Relaxed structures: Sc6N5

One point defect at a time was put into Sc6N5: N vacancy (site 1 of 3); N vacancy (site 2 of 3); N vacancy (site 3 of 3). The perfect cell has 33 atoms. Its lattice was held, and the atoms relaxed.

A neutral N vacancy (site 1 of 3) in Sc6N5 (C2/m), 33-atom cell, relaxed in r2SCAN:
{"group": "C2/m", "cell": {"a": 10.582, "b": 9.571, "c": 9.046, "beta": 115.28}, "sites": [["N", "4g", 0, 0.3326, 0], ["N", "4h", 0, 0.3324, 0.5], ["N", "4i", 0.1678, 0.5, 0.3339], ["N", "8j", 0.1659, 0.166, 0.3314], ["N", "8j", 0.1665, 0.1664, 0.835], ["Sc", "4i", 0.0006, 0, 0.2475], ["Sc", "4i", 0.1671, 0.5, 0.5733], ["Sc", "4i", 0.1673, 0.5, 0.0949], ["Sc", "8j", 0.0055, 0.3259, 0.2551], ["Sc", "8j", 0.1673, 0.1795, 0.0821], ["Sc", "8j", 0.1705, 0.1736, 0.5864]]}

A neutral N vacancy (site 1 of 3) in Sc6N5 (C2/m), 33-atom cell, relaxed in PBEsol:
{"group": "C2/m", "cell": {"a": 10.508, "b": 9.501, "c": 8.981, "beta": 115.28}, "sites": [["N", "4g", 0, 0.3325, 0], ["N", "4h", 0, 0.3325, 0.5], ["N", "4i", 0.1677, 0.5, 0.3339], ["N", "8j", 0.1658, 0.166, 0.3313], ["N", "8j", 0.1667, 0.1663, 0.8352], ["Sc", "4i", 0.0005, 0, 0.2481], ["Sc", "4i", 0.1669, 0.5, 0.5731], ["Sc", "4i", 0.1672, 0.5, 0.095], ["Sc", "8j", 0.0053, 0.326, 0.255], ["Sc", "8j", 0.167, 0.1792, 0.082], ["Sc", "8j", 0.1705, 0.1734, 0.5863]]}

A neutral N vacancy (site 2 of 3) in Sc6N5 (C2/m), 33-atom cell, relaxed in r2SCAN:
32
Lattice="0.9091 -4.7855 5.2123 0.9091 4.7855 5.2123 -7.3947 0 5.2109" pbc="T T T"
N -0.929 1.592 2.606
Sc 0.031 -3.124 3.947
Sc 0.034 3.121 3.93
Sc -0.088 0.007 3.974
N -1.869 -3.183 5.211
N -7.387 -0.006 5.213
N -1.867 -0.006 5.21
N -4.627 1.577 5.211
N -1.86 3.192 5.215
Sc -3.714 -3.174 6.539
Sc -0.984 -1.665 6.494
Sc -3.589 0.051 6.493
Sc -0.981 1.662 6.477
Sc -3.752 3.128 6.501
N -2.8 -1.594 7.805
N -2.788 1.598 7.824
N -5.545 3.191 7.83
N -0.02 3.183 7.818
Sc -4.756 -4.734 9.142
Sc -1.828 -3.126 9.148
Sc -4.593 -1.658 9.134
Sc -4.631 1.611 9.096
Sc -1.766 3.117 9.095
Sc -1.948 0.001 9.192
N -6.484 -1.593 10.42
N -3.718 0.016 10.424
N -6.476 1.602 10.424
Sc -5.607 -3.126 11.699
Sc -5.488 0.001 11.655
Sc 0.047 0.007 11.662
Sc -5.67 3.117 11.752
N -4.648 1.598 13.024

A neutral N vacancy (site 2 of 3) in Sc6N5 (C2/m), 33-atom cell, relaxed in PBEsol:
32
Lattice="0.9026 -4.7505 5.1757 0.9026 4.7505 5.1757 -7.3409 0 5.1741" pbc="T T T"
N -0.923 1.581 2.588
Sc 0.03 -3.101 3.92
Sc -0.086 0.006 3.943
Sc 0.034 3.099 3.904
N -1.856 -3.159 5.174
N -7.332 -0.007 5.176
N -1.854 -0.007 5.174
N -4.593 1.565 5.175
N -1.847 3.168 5.179
Sc -0.857 -4.744 6.408
Sc -0.976 -1.652 6.447
Sc -3.564 0.049 6.449
Sc -0.972 1.649 6.431
Sc -3.686 -3.153 6.493
Sc -3.724 3.105 6.452
N -2.78 -1.582 7.75
N -2.769 1.585 7.769
N -5.503 3.169 7.775
N -0.02 3.159 7.763
Sc -4.598 1.598 9.032
Sc -1.757 3.097 9.033
Sc -1.814 -3.103 9.083
Sc -4.56 -1.645 9.073
Sc -1.932 0.001 9.125
N -6.437 -1.582 10.346
N -3.69 0.017 10.35
N -6.427 1.592 10.351
Sc -5.567 -3.103 11.617
Sc -5.449 0.001 11.575
Sc -5.624 3.097 11.667
N -4.612 1.585 12.932
Sc -3.817 0.049 14.251

A neutral N vacancy (site 3 of 3) in Sc6N5 (C2/m), 33-atom cell, relaxed in r2SCAN:
32
Lattice="0.9091 -4.7855 5.2123 0.9091 4.7855 5.2123 -7.3947 0 5.2109" pbc="T T T"
Sc 0.028 3.124 3.917
Sc -0.037 -3.118 3.975
Sc -5.595 -0.05 4.009
Sc -0.098 -0.003 3.959
N -1.859 -3.187 5.212
N -4.638 -1.595 5.219
N -7.391 -0.001 5.211
N -1.859 0 5.212
Sc -3.681 -3.118 6.448
Sc -0.981 -1.654 6.505
Sc -3.62 -0.003 6.465
Sc -0.979 1.664 6.49
Sc -3.745 3.124 6.507
Sc -0.867 4.781 6.465
N -0.021 -3.189 7.816
N -2.801 -1.605 7.817
N -2.788 1.597 7.82
N -0.007 3.18 7.819
Sc -1.83 -3.122 9.146
Sc -4.596 1.661 9.145
Sc -1.828 3.131 9.131
Sc -4.553 -1.62 9.175
Sc -1.942 -0.004 9.171
N -3.727 -3.193 10.42
N -6.474 -1.595 10.416
N -0.95 -1.592 10.424
N -3.721 -0.001 10.424
N -6.476 1.593 10.427
Sc -5.518 -0.05 11.625
Sc -5.607 -3.124 11.701
Sc -5.651 3.165 11.671
N -4.647 -1.578 13.03

A neutral N vacancy (site 3 of 3) in Sc6N5 (C2/m), 33-atom cell, relaxed in PBEsol:
32
Lattice="0.9026 -4.7505 5.1757 0.9026 4.7505 5.1757 -7.3409 0 5.1741" pbc="T T T"
Sc -0.036 -3.097 3.947
Sc -0.098 -0.002 3.93
Sc 0.027 3.1 3.891
Sc -5.553 -0.049 3.979
N -1.845 -3.162 5.175
N -4.605 -1.584 5.182
N -7.337 -0.002 5.174
N -1.845 0 5.175
Sc -3.655 -3.097 6.403
Sc -3.593 -0.002 6.42
Sc -0.973 1.652 6.445
Sc -0.861 4.747 6.421
Sc -0.972 -1.641 6.458
Sc -3.718 3.1 6.459
N -0.02 -3.166 7.761
N -2.784 -1.595 7.762
N -2.768 1.585 7.765
N -0.004 3.156 7.764
Sc -1.815 -3.099 9.081
Sc -4.521 -1.608 9.111
Sc -1.926 -0.003 9.105
Sc -4.563 1.648 9.081
Sc -1.816 3.109 9.068
N -3.7 -3.168 10.345
N -6.427 -1.584 10.342
N -0.943 -1.581 10.351
N -3.695 -0.002 10.351
N -6.429 1.583 10.355
Sc -5.478 -0.049 11.545
Sc -5.566 -3.103 11.619
Sc -5.607 3.143 11.59
N -4.613 -1.563 12.938
